Relaxed structures from a DFT study of an adlayer of IrCp on Al/Ir-terminated IrAl(110)

They can include metastable forms and reference structures, such as a clean host or a free molecule. Learned potentials proposed many of the starting structures, and made any amorphous part.

A slab (Al56C20H20Ir60), relaxed in rev-vdW-DF2 with the first 56 atoms held:
156
Lattice="14.7277 0 0 -4.9092 12.1497 0 0 0 25" pbc="T T F"
Al 3.682 0 6
Al 11.046 0 6
Ir 1.227 0.868 6
Ir 8.591 0.868 6
Al 6.137 1.736 6
Al 13.5 1.736 6
Ir 3.682 2.603 6
Ir 11.046 2.603 6
Al 1.227 3.471 6
Al 8.591 3.471 6
Ir -1.227 4.339 6
Ir 6.137 4.339 6
Al 3.682 5.207 6
Al 11.046 5.207 6
Ir 1.227 6.075 6
Ir 8.591 6.075 6
Al -1.227 6.943 6
Al 6.137 6.943 6
Ir 3.682 7.811 6
Ir 11.046 7.811 6
Al 1.227 8.678 6
Al 8.591 8.678 6
Ir -1.227 9.546 6
Ir 6.137 9.546 6
Al -3.682 10.414 6
Al 3.682 10.414 6
Ir 1.227 11.282 6
Ir 8.591 11.282 6
Al 0 0 8.126
Al 7.364 0 8.126
Ir 4.909 0.868 8.126
Ir 12.273 0.868 8.126
Al 2.455 1.736 8.126
Al 9.819 1.736 8.126
Ir 0 2.603 8.126
Ir 7.364 2.603 8.126
Al 4.909 3.471 8.126
Al 12.273 3.471 8.126
Ir 2.455 4.339 8.126
Ir 9.819 4.339 8.126
Al 0 5.207 8.126
Al 7.364 5.207 8.126
Ir -2.455 6.075 8.126
Ir 4.909 6.075 8.126
Al 2.455 6.943 8.126
Al 9.819 6.943 8.126
Ir 0 7.811 8.126
Ir 7.364 7.811 8.126
Al -2.455 8.678 8.126
Al 4.909 8.678 8.126
Ir 2.455 9.546 8.126
Ir 9.819 9.546 8.126
Al 0 10.414 8.126
Al 7.364 10.414 8.126
Ir -2.455 11.282 8.126
Ir 4.909 11.282 8.126
Al 3.696 0.02 10.236
Al 11.059 0.02 10.236
Ir 1.228 0.868 10.218
Ir 8.591 0.867 10.218
Al 6.123 1.716 10.236
Al 13.487 1.716 10.236
Ir 3.678 2.63 10.213
Ir 11.041 2.63 10.213
Ir -1.201 4.311 10.22
Ir 6.164 4.311 10.221
Al 3.705 5.224 10.22
Al 11.068 5.223 10.221
Ir 1.244 6.044 10.22
Ir 8.608 6.045 10.221
Ir 3.665 7.84 10.219
Ir 11.029 7.841 10.22
Al 1.204 8.661 10.219
Al 8.569 8.662 10.221
Ir -1.254 9.574 10.221
Ir 6.11 9.575 10.22
Ir 1.232 11.255 10.213
Ir 8.596 11.255 10.213
Al 1.236 3.46 10.267
Al 8.6 3.46 10.267
Al -1.227 6.942 10.278
Al 6.136 6.943 10.278
Al -3.691 10.425 10.267
Al 3.674 10.425 10.266
Ir 4.909 0.868 12.261
Ir 12.273 0.868 12.261
Ir 0.037 2.593 12.324
Ir 7.402 2.593 12.325
Ir 2.459 4.32 12.326
Ir 9.823 4.319 12.328
Ir 4.859 6.036 12.263
Ir 12.223 6.034 12.263
Ir 0.05 7.85 12.262
Ir 7.412 7.851 12.263
Ir 2.45 9.564 12.324
Ir 9.814 9.567 12.328
Ir -2.492 11.293 12.324
Ir 4.874 11.291 12.324
Al 4.918 3.457 12.487
Al 12.281 3.456 12.489
Al -0.048 5.288 12.548
Al 7.315 5.291 12.544
Al 2.455 6.942 12.497
Al 9.818 6.943 12.497
Al -2.405 8.594 12.544
Al 4.956 8.599 12.549
Al -0.009 10.428 12.487
Al 7.356 10.428 12.489
Al 7.332 0.024 12.557
Al 14.696 0.024 12.556
Al 2.487 1.711 12.556
Al 9.851 1.712 12.556
Ir 1.061 3.643 14.384
Ir 8.411 3.655 14.384
Ir -3.502 10.229 14.384
Ir 3.839 10.254 14.384
H 0.236 6.051 15.795
H 7.769 6.139 15.758
H -2.877 7.74 15.757
H 4.66 7.856 15.814
H 6.025 4.072 16.018
C 0.599 5.044 15.999
C 8.038 5.107 15.978
C -3.136 8.774 15.977
C 4.291 8.862 16.01
H -1.113 9.791 16.007
H -1.315 3.839 16.087
C -0.229 3.866 16.147
C 7.107 4.004 16.108
H 10.285 5.186 16.119
H 2.835 5.321 16.083
H 2.055 8.576 16.071
H 9.344 8.716 16.128
C -2.194 9.87 16.103
H 6.199 10.077 16.114
C 9.366 4.609 16.179
C 1.972 4.664 16.161
C 2.915 9.237 16.156
C 10.269 9.285 16.183
C 5.113 10.045 16.161
C 2.002 3.245 16.338
C 2.877 10.657 16.326
H 2.9 2.638 16.437
C 0.64 2.751 16.353
C 7.867 2.818 16.353
C 9.265 3.193 16.366
C 10.384 10.7 16.369
C -2.943 11.062 16.351
C 4.236 11.157 16.353
H 1.975 11.26 16.412
H 9.445 0.044 16.483
H 0.334 1.716 16.483
H 7.467 1.817 16.487
H 10.106 2.514 16.49
H 9.55 11.387 16.497
H -2.534 12.06 16.482

A slab (Al56C20H20Ir60), relaxed in rev-vdW-DF2 with the first 56 atoms held:
156
Lattice="14.7277 0 0 -4.9092 12.1497 0 0 0 25" pbc="T T F"
Al 3.682 0 6
Al 11.046 0 6
Ir 1.227 0.868 6
Ir 8.591 0.868 6
Al 6.137 1.736 6
Al 13.5 1.736 6
Ir 3.682 2.603 6
Ir 11.046 2.603 6
Al 1.227 3.471 6
Al 8.591 3.471 6
Ir -1.227 4.339 6
Ir 6.137 4.339 6
Al 3.682 5.207 6
Al 11.046 5.207 6
Ir 1.227 6.075 6
Ir 8.591 6.075 6
Al -1.227 6.943 6
Al 6.137 6.943 6
Ir 3.682 7.811 6
Ir 11.046 7.811 6
Al 1.227 8.678 6
Al 8.591 8.678 6
Ir -1.227 9.546 6
Ir 6.137 9.546 6
Al -3.682 10.414 6
Al 3.682 10.414 6
Ir 1.227 11.282 6
Ir 8.591 11.282 6
Al 0 0 8.126
Al 7.364 0 8.126
Ir 4.909 0.868 8.126
Ir 12.273 0.868 8.126
Al 2.455 1.736 8.126
Al 9.819 1.736 8.126
Ir 0 2.603 8.126
Ir 7.364 2.603 8.126
Al 4.909 3.471 8.126
Al 12.273 3.471 8.126
Ir 2.455 4.339 8.126
Ir 9.819 4.339 8.126
Al 0 5.207 8.126
Al 7.364 5.207 8.126
Ir -2.455 6.075 8.126
Ir 4.909 6.075 8.126
Al 2.455 6.943 8.126
Al 9.819 6.943 8.126
Ir 0 7.811 8.126
Ir 7.364 7.811 8.126
Al -2.455 8.678 8.126
Al 4.909 8.678 8.126
Ir 2.455 9.546 8.126
Ir 9.819 9.546 8.126
Al 0 10.414 8.126
Al 7.364 10.414 8.126
Ir -2.455 11.282 8.126
Ir 4.909 11.282 8.126
Ir 8.61 0.848 10.245
Ir 1.238 0.869 10.195
Al 13.522 1.743 10.226
Ir 3.71 2.573 10.216
Ir 11.066 2.586 10.209
Al 8.607 3.469 10.238
Ir -1.217 4.338 10.191
Ir 6.153 4.317 10.205
Al 3.676 5.193 10.247
Ir 1.229 6.072 10.192
Ir 8.579 6.101 10.207
Al -1.24 6.928 10.243
Ir 3.661 7.83 10.221
Ir 11.042 7.803 10.189
Ir -1.234 9.534 10.194
Ir 6.112 9.555 10.209
Al -3.685 10.413 10.239
Ir 1.213 11.293 10.21
Ir 8.587 11.294 10.209
Al -1.234 12.14 10.241
Al 6.149 1.715 10.314
Al 1.241 3.47 10.257
Al 11.047 5.204 10.254
Al 6.127 6.951 10.273
Al 1.221 8.682 10.269
Al 8.583 8.697 10.276
Al 3.664 10.42 10.284
Al 6.143 12.139 10.297
Ir 9.821 4.323 12.25
Ir 4.886 6.017 12.246
Ir -0.036 7.745 12.244
Ir -2.467 11.271 12.247
Ir 12.334 0.873 12.307
Ir -0.006 2.592 12.255
Ir 7.403 2.567 12.33
Ir 2.456 4.308 12.268
Ir 12.275 6.063 12.267
Ir 7.381 7.829 12.284
Ir 9.89 9.547 12.257
Ir 2.426 9.557 12.291
Ir 4.896 0.803 12.353
Al 7.378 5.215 12.392
Al -0.089 10.332 12.439
Ir 4.978 11.229 12.359
Al 0.047 0.009 12.518
Al 2.462 1.726 12.468
Al 9.852 1.728 12.541
Al 4.886 3.426 12.514
Al 12.293 3.5 12.451
Al 0.007 5.174 12.513
Al 2.433 6.914 12.457
Al 9.836 6.939 12.471
Al -2.459 8.642 12.508
Al 4.842 8.608 12.498
Al 7.599 10.508 12.627
Al 7.574 0.066 12.72
Ir 6.184 9.61 14.365
Ir 1.118 11.32 14.35
Ir 10.928 0.214 14.518
Ir 5.91 1.934 14.515
H 7.153 6.796 14.789
H 0.29 8.406 14.758
H 10.086 3.088 14.852
H 5.87 4.915 14.876
H 3.549 3.61 15.195
H 2.854 9.149 15.232
C 6.767 7.643 15.346
C 0.6 9.28 15.334
C 10.425 2.212 15.408
H 12.664 2.453 15.418
C 5.751 3.991 15.439
H 4.563 7.218 15.451
C 4.508 3.292 15.603
C 1.966 9.672 15.576
C 11.784 1.892 15.726
C 5.4 7.862 15.717
H 8.506 1.123 15.845
H 8.647 8.793 15.803
C 7.568 8.695 15.899
C 9.586 1.183 15.969
H -1.35 10.164 15.991
C -0.263 10.184 16.009
C 6.772 3.253 16.112
H 7.822 3.525 16.172
C 4.748 2.134 16.407
C 1.934 10.838 16.402
C 11.79 0.697 16.514
C 5.348 9.05 16.497
C 6.689 9.557 16.61
C 0.553 11.157 16.644
C 10.424 0.272 16.683
H 3.985 1.428 16.719
C 6.155 2.104 16.714
H 2.797 11.36 16.804
H 12.681 0.222 16.916
H 4.458 9.464 16.961
H 7.005 10.409 17.197
H 6.666 1.373 17.332
H 5.17 11.572 17.261
H 0.191 11.949 17.287

A slab (Al56C20H20Ir60), relaxed in rev-vdW-DF2 with the first 56 atoms held:
156
Lattice="14.7277 0 0 -4.9092 12.1497 0 0 0 25" pbc="T T F"
Al 3.682 0 6
Al 11.046 0 6
Ir 1.227 0.868 6
Ir 8.591 0.868 6
Al 6.137 1.736 6
Al 13.5 1.736 6
Ir 3.682 2.603 6
Ir 11.046 2.603 6
Al 1.227 3.471 6
Al 8.591 3.471 6
Ir -1.227 4.339 6
Ir 6.137 4.339 6
Al 3.682 5.207 6
Al 11.046 5.207 6
Ir 1.227 6.075 6
Ir 8.591 6.075 6
Al -1.227 6.943 6
Al 6.137 6.943 6
Ir 3.682 7.811 6
Ir 11.046 7.811 6
Al 1.227 8.678 6
Al 8.591 8.678 6
Ir -1.227 9.546 6
Ir 6.137 9.546 6
Al -3.682 10.414 6
Al 3.682 10.414 6
Ir 1.227 11.282 6
Ir 8.591 11.282 6
Al 0 0 8.126
Al 7.364 0 8.126
Ir 4.909 0.868 8.126
Ir 12.273 0.868 8.126
Al 2.455 1.736 8.126
Al 9.819 1.736 8.126
Ir 0 2.603 8.126
Ir 7.364 2.603 8.126
Al 4.909 3.471 8.126
Al 12.273 3.471 8.126
Ir 2.455 4.339 8.126
Ir 9.819 4.339 8.126
Al 0 5.207 8.126
Al 7.364 5.207 8.126
Ir -2.455 6.075 8.126
Ir 4.909 6.075 8.126
Al 2.455 6.943 8.126
Al 9.819 6.943 8.126
Ir 0 7.811 8.126
Ir 7.364 7.811 8.126
Al -2.455 8.678 8.126
Al 4.909 8.678 8.126
Ir 2.455 9.546 8.126
Ir 9.819 9.546 8.126
Al 0 10.414 8.126
Al 7.364 10.414 8.126
Ir -2.455 11.282 8.126
Ir 4.909 11.282 8.126
Al 3.694 0.02 10.238
Al 11.057 0.02 10.24
Ir 1.227 0.868 10.217
Ir 8.591 0.87 10.219
Al 6.121 1.716 10.233
Al 13.486 1.715 10.234
Ir 3.676 2.63 10.213
Ir 11.039 2.63 10.214
Ir -1.2 4.311 10.219
Ir 6.162 4.311 10.218
Al 3.705 5.224 10.221
Al 11.07 5.225 10.217
Ir 1.246 6.045 10.219
Ir 8.61 6.046 10.218
Ir 3.667 7.84 10.222
Ir 11.031 7.841 10.221
Al 1.206 8.662 10.221
Al 8.569 8.662 10.222
Ir -1.254 9.575 10.221
Ir 6.109 9.574 10.222
Ir 1.231 11.255 10.213
Ir 8.594 11.255 10.213
Al 1.235 3.46 10.265
Al 8.598 3.462 10.264
Al -1.225 6.942 10.279
Al 6.139 6.941 10.278
Al -3.691 10.426 10.268
Al 3.673 10.427 10.269
Ir 4.91 0.87 12.26
Ir 12.275 0.87 12.262
Ir 0.036 2.593 12.32
Ir 7.395 2.598 12.32
Ir 2.457 4.32 12.326
Ir 9.822 4.327 12.321
Ir 4.865 6.031 12.263
Ir 12.224 6.032 12.262
Ir 0.052 7.849 12.263
Ir 7.416 7.845 12.264
Ir 2.448 9.568 12.329
Ir 9.814 9.567 12.33
Ir -2.494 11.293 12.326
Ir 4.868 11.293 12.331
Al 4.917 3.456 12.49
Al 12.283 3.457 12.486
Al 2.457 6.94 12.496
Al 9.82 6.943 12.499
Al -2.403 8.592 12.541
Al 4.962 8.59 12.536
Al -0.008 10.429 12.488
Al 7.356 10.427 12.487
Al 7.331 0.023 12.55
Al 14.695 0.024 12.554
Al 2.487 1.71 12.559
Al 9.852 1.71 12.565
Al -0.047 5.287 12.552
Al 7.323 5.279 12.557
Ir 1.073 3.626 14.384
Ir 8.486 3.57 14.385
Ir -3.49 10.212 14.384
Ir 3.887 10.194 14.384
H -2.792 7.726 15.724
H 4.599 7.682 15.666
H 0.269 6.012 15.846
C 4.303 8.698 15.925
C 0.616 4.996 16.028
H 7.814 5.936 15.952
C -3.077 8.75 15.958
H -1.081 9.82 15.99
H 6.29 9.783 15.996
H -1.315 3.815 16.072
C -0.23 3.826 16.142
C 8.133 4.904 16.086
H 10.38 5.071 16.12
H 2.855 5.239 16.139
H 2.06 8.555 16.07
H 9.408 8.629 16.123
C 2.964 9.154 16.149
C 5.207 9.819 16.092
C -2.163 9.868 16.093
H 6.166 3.784 16.162
C 7.253 3.758 16.191
C 9.489 4.452 16.186
C 1.982 4.593 16.191
C 10.317 9.223 16.179
H 10.325 2.371 16.313
C 8.072 2.592 16.31
C 0.622 2.694 16.329
C 9.454 3.023 16.28
C 1.99 3.169 16.334
H 7.72 1.567 16.386
H 0.3 1.661 16.429
H 2.879 2.547 16.424
C 3.029 10.563 16.389
C 10.395 10.637 16.382
C -2.942 11.037 16.358
C 4.416 10.974 16.383
H 2.171 11.215 16.545
H 9.544 11.3 16.524
H -2.558 12.043 16.499
H 4.791 11.979 16.557

A slab (Al56C20H20Ir60), relaxed in rev-vdW-DF2 with the first 56 atoms held:
156
Lattice="14.7277 0 0 -4.9092 12.1497 0 0 0 25" pbc="T T F"
Al 3.682 0 6
Al 11.046 0 6
Ir 1.227 0.868 6
Ir 8.591 0.868 6
Al 6.137 1.736 6
Al 13.5 1.736 6
Ir 3.682 2.603 6
Ir 11.046 2.603 6
Al 1.227 3.471 6
Al 8.591 3.471 6
Ir -1.227 4.339 6
Ir 6.137 4.339 6
Al 3.682 5.207 6
Al 11.046 5.207 6
Ir 1.227 6.075 6
Ir 8.591 6.075 6
Al -1.227 6.943 6
Al 6.137 6.943 6
Ir 3.682 7.811 6
Ir 11.046 7.811 6
Al 1.227 8.678 6
Al 8.591 8.678 6
Ir -1.227 9.546 6
Ir 6.137 9.546 6
Al -3.682 10.414 6
Al 3.682 10.414 6
Ir 1.227 11.282 6
Ir 8.591 11.282 6
Al 0 0 8.126
Al 7.364 0 8.126
Ir 4.909 0.868 8.126
Ir 12.273 0.868 8.126
Al 2.455 1.736 8.126
Al 9.819 1.736 8.126
Ir 0 2.603 8.126
Ir 7.364 2.603 8.126
Al 4.909 3.471 8.126
Al 12.273 3.471 8.126
Ir 2.455 4.339 8.126
Ir 9.819 4.339 8.126
Al 0 5.207 8.126
Al 7.364 5.207 8.126
Ir -2.455 6.075 8.126
Ir 4.909 6.075 8.126
Al 2.455 6.943 8.126
Al 9.819 6.943 8.126
Ir 0 7.811 8.126
Ir 7.364 7.811 8.126
Al -2.455 8.678 8.126
Al 4.909 8.678 8.126
Ir 2.455 9.546 8.126
Ir 9.819 9.546 8.126
Al 0 10.414 8.126
Al 7.364 10.414 8.126
Ir -2.455 11.282 8.126
Ir 4.909 11.282 8.126
Al 3.695 0.02 10.237
Al 11.059 0.02 10.237
Ir 1.228 0.867 10.217
Ir 8.592 0.867 10.217
Al 6.125 1.717 10.237
Al 13.489 1.717 10.237
Ir 3.676 2.633 10.213
Ir 11.04 2.633 10.213
Ir -1.201 4.315 10.221
Ir 6.162 4.315 10.22
Al 3.706 5.225 10.219
Al 11.069 5.225 10.219
Ir 1.246 6.043 10.221
Ir 8.61 6.043 10.221
Ir 3.664 7.841 10.221
Ir 11.028 7.841 10.221
Al 1.204 8.661 10.219
Al 8.568 8.661 10.219
Ir -1.255 9.574 10.22
Ir 6.109 9.574 10.22
Ir 1.232 11.254 10.213
Ir 8.596 11.254 10.213
Al 1.233 3.458 10.268
Al 8.597 3.458 10.268
Al -1.227 6.943 10.278
Al 6.137 6.944 10.278
Al -3.69 10.426 10.267
Al 3.673 10.426 10.267
Ir 4.911 0.869 12.26
Ir 12.275 0.869 12.26
Ir 0.039 2.592 12.325
Ir 7.402 2.591 12.324
Ir 2.455 4.32 12.33
Ir 9.819 4.32 12.33
Ir 4.858 6.036 12.263
Ir 12.221 6.036 12.263
Ir 0.051 7.851 12.262
Ir 7.414 7.851 12.262
Ir 2.451 9.565 12.329
Ir 9.815 9.565 12.329
Ir -2.494 11.291 12.323
Ir 4.87 11.291 12.323
Al 4.914 3.454 12.486
Al 12.278 3.454 12.486
Al -0.056 5.288 12.543
Al 7.308 5.288 12.543
Al 2.453 6.942 12.495
Al 9.816 6.942 12.495
Al -2.402 8.597 12.543
Al 4.961 8.597 12.544
Al -0.007 10.432 12.486
Al 7.357 10.432 12.486
Al 7.332 0.025 12.563
Al 14.696 0.025 12.563
Al 2.485 1.709 12.558
Al 9.849 1.709 12.558
Ir 1.092 3.698 14.384
Ir 8.456 3.696 14.384
Ir -3.522 10.211 14.384
Ir 3.841 10.214 14.384
H -0.987 5.174 15.775
H 6.365 5.157 15.773
H 3.975 7.678 15.814
H 11.34 7.67 15.806
H 1.545 6.138 15.94
H 8.89 6.137 15.943
H -1.206 9.283 15.877
H 6.156 9.29 15.88
C -0.098 4.582 15.986
C 7.258 4.571 15.985
C -3.401 8.741 16.002
C 3.962 8.749 16.007
C -2.234 9.604 16.037
C 5.129 9.612 16.039
C 1.254 5.098 16.07
C 8.607 5.095 16.071
H -0.916 2.494 16.211
H 6.454 2.476 16.204
C -0.064 3.169 16.225
C 7.301 3.158 16.221
C 2.126 3.995 16.323
C 9.485 3.998 16.326
H 1.774 9.21 16.271
H 9.139 9.202 16.269
C 10.171 9.544 16.252
C 2.805 9.553 16.254
C -2.673 10.938 16.306
C 4.689 10.947 16.304
C 1.312 2.803 16.388
C 8.679 2.8 16.387
H 3.208 4.038 16.422
H 10.567 4.047 16.426
C -4.111 10.903 16.395
C 3.251 10.912 16.393
H -2.037 11.816 16.381
H 5.325 11.825 16.376
H 1.686 1.792 16.532
H 9.059 1.792 16.532
H 2.602 11.774 16.536
H 9.968 11.765 16.541

A slab (Al56C25H25Ir61), relaxed in rev-vdW-DF2 with the first 56 atoms held:
167
Lattice="14.7277 0 0 -4.9092 12.1497 0 0 0 25" pbc="T T F"
Al 3.682 0 6
Al 11.046 0 6
Ir 1.227 0.868 6
Ir 8.591 0.868 6
Al 6.137 1.736 6
Al 13.5 1.736 6
Ir 3.682 2.603 6
Ir 11.046 2.603 6
Al 1.227 3.471 6
Al 8.591 3.471 6
Ir -1.227 4.339 6
Ir 6.137 4.339 6
Al 3.682 5.207 6
Al 11.046 5.207 6
Ir 1.227 6.075 6
Ir 8.591 6.075 6
Al -1.227 6.943 6
Al 6.137 6.943 6
Ir 3.682 7.811 6
Ir 11.046 7.811 6
Al 1.227 8.678 6
Al 8.591 8.678 6
Ir -1.227 9.546 6
Ir 6.137 9.546 6
Al -3.682 10.414 6
Al 3.682 10.414 6
Ir 1.227 11.282 6
Ir 8.591 11.282 6
Al 0 0 8.126
Al 7.364 0 8.126
Ir 4.909 0.868 8.126
Ir 12.273 0.868 8.126
Al 2.455 1.736 8.126
Al 9.819 1.736 8.126
Ir 0 2.603 8.126
Ir 7.364 2.603 8.126
Al 4.909 3.471 8.126
Al 12.273 3.471 8.126
Ir 2.455 4.339 8.126
Ir 9.819 4.339 8.126
Al 0 5.207 8.126
Al 7.364 5.207 8.126
Ir -2.455 6.075 8.126
Ir 4.909 6.075 8.126
Al 2.455 6.943 8.126
Al 9.819 6.943 8.126
Ir 0 7.811 8.126
Ir 7.364 7.811 8.126
Al -2.455 8.678 8.126
Al 4.909 8.678 8.126
Ir 2.455 9.546 8.126
Ir 9.819 9.546 8.126
Al 0 10.414 8.126
Al 7.364 10.414 8.126
Ir -2.455 11.282 8.126
Ir 4.909 11.282 8.126
Ir 1.241 0.866 10.192
Ir 8.609 0.853 10.24
Al 13.514 1.728 10.21
Ir 3.698 2.588 10.217
Ir 11.065 2.583 10.203
Al 8.607 3.475 10.224
Ir -1.222 4.333 10.184
Ir 6.149 4.32 10.205
Al 11.035 5.2 10.236
Ir 1.23 6.074 10.204
Ir 8.578 6.105 10.205
Ir 3.651 7.836 10.235
Ir 11.047 7.803 10.189
Ir -1.22 9.516 10.21
Ir 6.114 9.558 10.205
Al -3.678 10.411 10.238
Ir 1.208 11.29 10.209
Ir 8.59 11.289 10.207
Al -1.233 12.14 10.239
Al 6.147 1.717 10.307
Al 1.25 3.472 10.283
Al 3.665 5.191 10.271
Al -1.229 6.935 10.277
Al 6.135 6.961 10.255
Al 1.212 8.675 10.305
Al 8.589 8.699 10.273
Al 3.67 10.431 10.276
Al 6.146 12.138 10.29
Ir -0.042 2.523 12.236
Ir 9.811 4.315 12.242
Ir 4.937 6.049 12.231
Ir -2.458 11.265 12.245
Ir 4.892 0.827 12.345
Ir 12.328 0.845 12.306
Ir 7.418 2.591 12.318
Ir 2.45 4.325 12.322
Ir 12.203 6.048 12.253
Ir -0.007 7.73 12.323
Ir 7.393 7.836 12.283
Ir 9.894 9.546 12.256
Ir 2.443 9.627 12.3
Al 2.457 1.733 12.433
Al 12.249 3.457 12.435
Al -0.161 5.07 12.418
Al 7.399 5.227 12.399
Ir 4.994 11.251 12.356
Al 4.883 3.44 12.456
Al 9.807 6.942 12.488
Al 2.548 7.021 12.509
Al -2.443 8.633 12.487
Al 4.888 8.657 12.453
Al -0.083 10.335 12.454
Al -4.861 12.125 12.533
Al 9.864 1.736 12.556
Al 7.608 0.111 12.695
Al 7.602 10.492 12.665
Ir 1.197 5.928 14.214
Ir 1.135 11.426 14.333
Ir 6.163 9.598 14.382
Ir 10.958 0.207 14.537
Ir 5.917 2.012 14.483
H 5.469 4.975 14.707
H 7.031 6.75 14.787
H -0.11 8.747 14.846
H 10.254 3.111 14.878
H 2.569 8.96 14.984
H 3.413 3.325 15.189
C 5.524 4.07 15.316
C 6.654 7.597 15.349
C 10.547 2.22 15.435
H 12.799 2.321 15.442
H -1.187 4.481 15.381
H 4.434 7.229 15.385
C 0.421 9.535 15.377
C 1.858 9.653 15.429
C 4.417 3.192 15.585
H 1.233 3.3 15.605
C -0.266 4.962 15.698
C 5.283 7.84 15.691
C 11.886 1.821 15.755
C 1.022 4.348 15.807
H 8.57 1.24 15.866
H 7.686 3.944 15.918
C 7.465 8.622 15.938
H 8.548 8.693 15.876
C 9.651 1.238 15.992
C 6.682 3.526 15.951
C -0.128 6.347 16.024
H -0.938 7.071 16.027
C 1.958 5.354 16.233
C -0.149 10.57 16.169
C 2.169 10.789 16.239
H -1.211 10.752 16.316
C 4.868 2.148 16.448
C 1.238 6.59 16.375
C 11.823 0.625 16.54
H 3.007 5.202 16.471
C 5.239 9.012 16.491
H 3.163 11.155 16.468
C 6.586 9.493 16.642
C 10.435 0.278 16.706
C 6.279 2.343 16.659
H 1.65 7.527 16.735
C 0.929 11.348 16.683
H 12.684 0.098 16.942
H 4.239 1.361 16.852
H 4.347 9.433 16.944
H 6.933 1.741 17.283
H 6.903 10.326 17.254
H 5.136 11.599 17.287
H 5.744 0.022 17.377

A slab (Al56C25H25Ir61), relaxed in rev-vdW-DF2 with the first 56 atoms held:
167
Lattice="14.7277 0 0 -4.9092 12.1497 0 0 0 25" pbc="T T F"
Al 3.682 0 6
Al 11.046 0 6
Ir 1.227 0.868 6
Ir 8.591 0.868 6
Al 6.137 1.736 6
Al 13.5 1.736 6
Ir 3.682 2.603 6
Ir 11.046 2.603 6
Al 1.227 3.471 6
Al 8.591 3.471 6
Ir -1.227 4.339 6
Ir 6.137 4.339 6
Al 3.682 5.207 6
Al 11.046 5.207 6
Ir 1.227 6.075 6
Ir 8.591 6.075 6
Al -1.227 6.943 6
Al 6.137 6.943 6
Ir 3.682 7.811 6
Ir 11.046 7.811 6
Al 1.227 8.678 6
Al 8.591 8.678 6
Ir -1.227 9.546 6
Ir 6.137 9.546 6
Al -3.682 10.414 6
Al 3.682 10.414 6
Ir 1.227 11.282 6
Ir 8.591 11.282 6
Al 0 0 8.126
Al 7.364 0 8.126
Ir 4.909 0.868 8.126
Ir 12.273 0.868 8.126
Al 2.455 1.736 8.126
Al 9.819 1.736 8.126
Ir 0 2.603 8.126
Ir 7.364 2.603 8.126
Al 4.909 3.471 8.126
Al 12.273 3.471 8.126
Ir 2.455 4.339 8.126
Ir 9.819 4.339 8.126
Al 0 5.207 8.126
Al 7.364 5.207 8.126
Ir -2.455 6.075 8.126
Ir 4.909 6.075 8.126
Al 2.455 6.943 8.126
Al 9.819 6.943 8.126
Ir 0 7.811 8.126
Ir 7.364 7.811 8.126
Al -2.455 8.678 8.126
Al 4.909 8.678 8.126
Ir 2.455 9.546 8.126
Ir 9.819 9.546 8.126
Al 0 10.414 8.126
Al 7.364 10.414 8.126
Ir -2.455 11.282 8.126
Ir 4.909 11.282 8.126
Al 3.699 0.003 10.24
Ir 1.228 0.865 10.187
Ir 8.567 0.899 10.219
Al 6.117 1.734 10.237
Ir 3.662 2.627 10.202
Ir 11.031 2.609 10.23
Al 1.21 3.483 10.219
Ir 6.125 4.337 10.233
Ir -1.261 4.36 10.215
Al 11.029 5.203 10.196
Ir 1.219 6.089 10.218
Ir 8.604 6.065 10.211
Al 6.143 6.928 10.246
Ir 3.698 7.795 10.206
Ir 11.052 7.802 10.231
Ir -1.208 9.528 10.207
Ir 6.151 9.546 10.2
Al 3.67 10.401 10.248
Ir 1.244 11.262 10.216
Ir 8.596 11.284 10.201
Al 11.063 0.014 10.277
Al 13.489 1.737 10.278
Al 8.58 3.485 10.276
Al 3.682 5.225 10.294
Al -1.241 6.935 10.253
Al 1.246 8.673 10.255
Al 8.616 8.687 10.275
Al -3.674 10.405 10.299
Ir 0.043 2.667 12.241
Ir 7.369 7.763 12.248
Ir 4.86 11.287 12.228
Ir 4.927 0.914 12.258
Ir 12.311 0.862 12.328
Ir 7.376 2.648 12.346
Ir 2.426 4.387 12.303
Ir 9.812 4.379 12.327
Ir 12.218 6.059 12.326
Ir -0.09 7.781 12.294
Ir 2.425 9.509 12.293
Ir 9.807 9.559 12.328
Ir -2.36 11.303 12.264
Al 0.183 0.114 12.435
Al 2.484 1.758 12.421
Ir 4.899 6.075 12.369
Al 4.937 8.678 12.368
Al 9.892 1.673 12.482
Al 12.298 3.441 12.454
Al 4.918 3.496 12.536
Al 9.807 6.984 12.489
Al 7.257 10.34 12.458
Al 0.029 10.425 12.484
Al 2.427 12.139 12.467
Al -0.013 5.177 12.589
Al 7.325 5.224 12.56
Al -2.511 8.747 12.574
Al 2.282 6.885 12.704
Ir 8.628 11.318 14.184
Ir 8.791 3.096 14.372
Ir -1.296 6.891 14.386
Ir 3.805 7.796 14.369
Ir 3.709 5.037 14.549
H 4.702 10.7 14.658
H 2.914 2.175 15.031
H 5.539 2.757 15.143
H 10.799 1.227 15.315
C 4.469 9.822 15.269
C 3.342 3.04 15.531
H 6.474 8.865 15.525
H 2.241 10.007 15.55
H 0.857 0.928 15.56
C 4.739 3.352 15.583
H -3.708 10.406 15.642
C 10.102 1.965 15.712
H 11.325 3.855 15.698
C 3.157 9.45 15.732
C 0.089 0.195 15.794
C 5.411 8.874 15.757
C 10.085 10.924 15.836
C 10.388 3.355 15.93
H 1.101 6.355 15.892
C 13.438 0.476 16.04
H 8.231 0.745 16.07
H 12.99 1.466 16.055
C 8.732 1.71 16.093
C 0.063 6.625 16.077
H 0.116 8.876 16.056
C 2.624 4.049 16.243
H -0.981 4.618 16.189
C -1.052 5.704 16.209
C -0.454 7.956 16.151
C 8.819 10.321 16.155
C -1.882 7.856 16.287
H -2.573 8.693 16.337
H 8.64 9.26 16.307
C 7.85 11.383 16.282
C 9.184 3.975 16.385
H 1.548 4.082 16.386
C 4.897 4.56 16.352
C -2.251 6.47 16.37
C 8.164 2.956 16.499
H 11.47 6.085 16.497
C 4.695 7.905 16.511
C 3.301 8.274 16.527
H 6.802 11.264 16.549
H 5.842 5.041 16.59
H 9.051 5.033 16.598
C 3.584 4.982 16.759
H 7.151 3.104 16.861
H 5.148 7.079 17.047
H 2.503 7.784 17.075
H 3.349 5.827 17.396
